Relaxed surfaces of SSe4Zn5 (I-4)

Miller indices refer to the conventional cell with roughly a = 8.8 Å, c = 5.6 Å. A slab's termination, or an adsorbate's site, needn't be the most stable one. Unless it was free, the lattice is the bulk crystal's, which may come from another functional.

A (210) slab (6 S, 24 Se and 30 Zn atoms), relaxed in r2SCAN+rVV10:
60
Lattice="5.5843 0 0 0 19.7437 0 0 0 23.9327" pbc="T T F"
Se 2.777 2.026 6.833
Se 2.772 5.916 6.847
Se 2.767 13.787 6.807
Se 2.749 17.761 6.827
S 2.788 9.867 6.974
Zn 3.862 0.01 7.469
Zn 3.823 7.937 7.514
Zn 3.84 11.79 7.519
Zn 3.887 15.778 7.47
Zn 3.944 3.97 7.553
Zn 1.452 2.046 8.869
Zn 1.45 5.857 8.882
Zn 1.524 9.864 8.896
Zn 1.501 13.813 8.875
Zn 1.547 17.779 8.934
Se 0.092 0.01 9.02
S 0.09 3.952 9.039
Se 0.088 7.887 9.027
Se 0.09 15.809 9.05
Se 0.085 11.831 9.057
Se 2.865 1.982 10.903
Se 2.865 5.901 10.925
Se 2.858 13.816 10.948
S 2.862 17.77 10.915
Zn 4.335 3.945 10.977
Zn 4.271 7.893 11.042
Se 2.861 9.89 10.981
Zn 4.211 15.855 11.031
Zn 4.215 19.686 10.995
Zn 4.319 11.853 11.112
Zn 1.527 17.763 12.821
Zn 1.479 1.978 12.891
Zn 1.423 9.93 12.938
Zn 1.418 13.761 12.902
Se 0.073 3.971 13.008
Zn 1.543 5.927 12.955
Se 0.073 7.89 13.03
S 0.07 11.845 13.018
Se 0.066 15.799 12.985
Se 0.069 19.726 12.952
Se 2.881 1.985 14.906
S 2.882 5.92 14.894
Se 2.884 9.862 14.912
Se 2.882 13.807 14.883
Se 2.877 17.785 14.876
Zn 4.316 0.007 15.037
Zn 4.339 11.837 14.999
Zn 4.242 4.014 15.05
Zn 4.244 7.826 15.064
Zn 4.293 15.802 15.058
Zn 1.031 1.934 16.419
Zn 1.152 5.902 16.38
Zn 1.048 17.826 16.414
Zn 1.07 9.862 16.463
Zn 1.095 13.837 16.463
S 5.58 0.005 16.959
Se 5.564 3.956 17.086
Se 5.569 7.846 17.1
Se 5.542 11.854 17.106
Se 5.559 15.829 17.126

A (132) slab (6 S, 24 Se and 30 Zn atoms), relaxed in r2SCAN+rVV10 with the first 20 atoms held:
60
Lattice="6.8394 0 0 -2.2798 16.1206 0 0 0 23.9544" pbc="T T F"
Zn 4.589 3.994 10.919
Zn 2.28 0.806 10.989
Se 2.27 3.241 10.982
Se 4.571 6.433 10.997
Se 0.015 9.676 10.975
Zn 2.289 10.561 10.998
S 2.28 12.897 10.989
Zn 4.483 13.671 10.976
Se 4.543 16.115 11.001
Zn 0.039 7.238 11.061
Se 5.715 3.228 12.949
Zn 1.169 13.667 12.893
Zn 5.738 0.79 13.036
Zn 1.149 4.113 12.972
S 1.14 6.448 12.963
Zn 3.343 7.223 12.951
Se 3.403 9.667 12.975
Zn -1.14 10.478 12.963
Se -1.15 12.914 12.957
Se 1.151 16.105 12.971
Se 6.732 0.091 6.848
Se 2.232 3.287 6.866
Se 4.516 6.485 6.855
Se 2.163 12.946 6.877
S -0.057 9.7 6.965
Zn 1.979 1.012 7.48
Zn -0.296 7.526 7.516
Zn 1.912 10.668 7.489
Zn 4.237 13.935 7.482
Zn 4.31 4.22 7.556
Zn 5.749 0.862 8.94
Zn 1.117 3.973 8.915
Zn 3.475 7.211 8.925
Zn -1.095 10.435 8.887
S 5.731 3.21 9.031
Se 1.161 6.42 9.048
Se 3.434 9.66 9.022
Se -1.119 12.877 9.026
Zn 1.217 13.647 9.006
Se 1.184 16.102 9.031
Se 2.297 3.195 14.919
Se 4.585 6.431 14.91
Zn 0.078 7.2 14.946
Se 0.028 9.652 14.939
Se 2.315 12.887 14.907
S -2.254 16.103 14.921
Zn 2.252 0.739 15.017
Zn 4.61 3.986 15.033
Zn 4.607 13.753 15.026
Zn 2.335 10.45 15.064
Zn 5.435 0.976 16.398
Zn 0.847 4.258 16.48
Zn 3.135 7.535 16.451
Zn -1.507 10.685 16.452
Zn 0.815 13.908 16.454
S 3.369 9.713 16.987
Se 3.348 0.058 17.08
Se 5.639 3.238 17.102
Se 1.069 6.541 17.071
Se -1.256 12.957 17.105

A (310) slab (8 S, 32 Se and 40 Zn atoms), relaxed in r2SCAN+rVV10 with the first 30 atoms held:
80
Lattice="11.1687 0 0 2.7922 13.9609 0 0 0 25.1087" pbc="T T F"
Zn 4.13 12.066 10.609
Zn 9.714 12.066 10.609
Se 2.793 10.049 10.921
Se 8.378 10.049 10.921
Zn 4.246 8.109 11.238
Zn 9.831 8.109 11.238
Se 2.791 6.164 11.461
Se 8.375 6.164 11.461
Zn 4.188 4.188 11.738
Zn 9.773 4.188 11.738
Se 2.791 2.213 12.014
Se 8.375 2.213 12.014
Zn 4.246 0.268 12.237
Zn 9.831 0.268 12.237
Se 5.586 12.288 12.554
Se 11.17 12.288 12.554
Zn 6.922 10.272 12.866
Zn 12.507 10.272 12.866
S 5.584 8.377 13.134
S 11.169 8.377 13.134
Zn 1.338 6.481 13.401
Zn 6.922 6.481 13.401
Se 5.586 4.465 13.713
Se 11.17 4.465 13.713
Zn 1.454 2.524 14.031
Zn 7.038 2.524 14.031
Se 5.583 0.579 14.253
Se 11.167 0.579 14.253
Zn 4.188 12.565 14.53
Zn 9.773 12.565 14.53
Se 2.771 9.606 6.732
S 8.225 5.472 7.47
S 2.692 5.586 7.494
Zn 3.583 7.676 7.628
Se 8.218 1.591 7.923
Se 2.688 1.67 7.945
Zn 9.76 6.794 8.153
Zn 9.3 3.619 8.301
Zn 3.728 3.766 8.287
Se 5.413 11.836 8.51
Se 11.004 11.755 8.559
Zn 12.809 10.156 8.679
Zn 12.205 13.735 8.893
Zn 6.65 13.807 8.918
Se 5.558 7.822 9.163
Se 11.3 7.969 9.29
Zn 1.487 5.902 9.409
Zn 6.985 5.88 9.445
Zn 6.551 9.996 9.374
Se 5.601 3.902 9.777
Se 11.174 3.931 9.756
Zn 1.385 1.884 9.981
Zn 6.98 1.878 9.996
S 11.168 0.026 10.344
S 5.599 0.023 10.375
Se 8.403 10.547 14.764
Se 2.777 10.58 14.807
Zn 9.877 8.613 15.114
Zn 4.261 8.661 15.096
Se 2.814 6.684 15.343
Se 8.387 6.641 15.356
Zn 9.83 4.638 15.74
Zn 4.131 4.66 15.694
Zn 3.73 0.686 15.767
S 8.503 2.672 15.841
S 2.781 2.774 15.952
Zn 6.613 10.835 16.296
Zn 12.123 10.831 16.358
Zn 9.942 0.523 16.452
Se 10.965 12.851 16.623
Se 5.399 12.817 16.669
Zn 12.155 6.873 16.877
Zn 6.565 6.981 16.86
Zn 7.057 3.735 17.014
Se 11.024 8.913 17.221
Se 5.427 8.987 17.213
Zn 0.938 2.836 17.447
Se 11.074 4.98 17.772
Se 5.419 5.058 17.806
Se 11.148 0.99 18.377
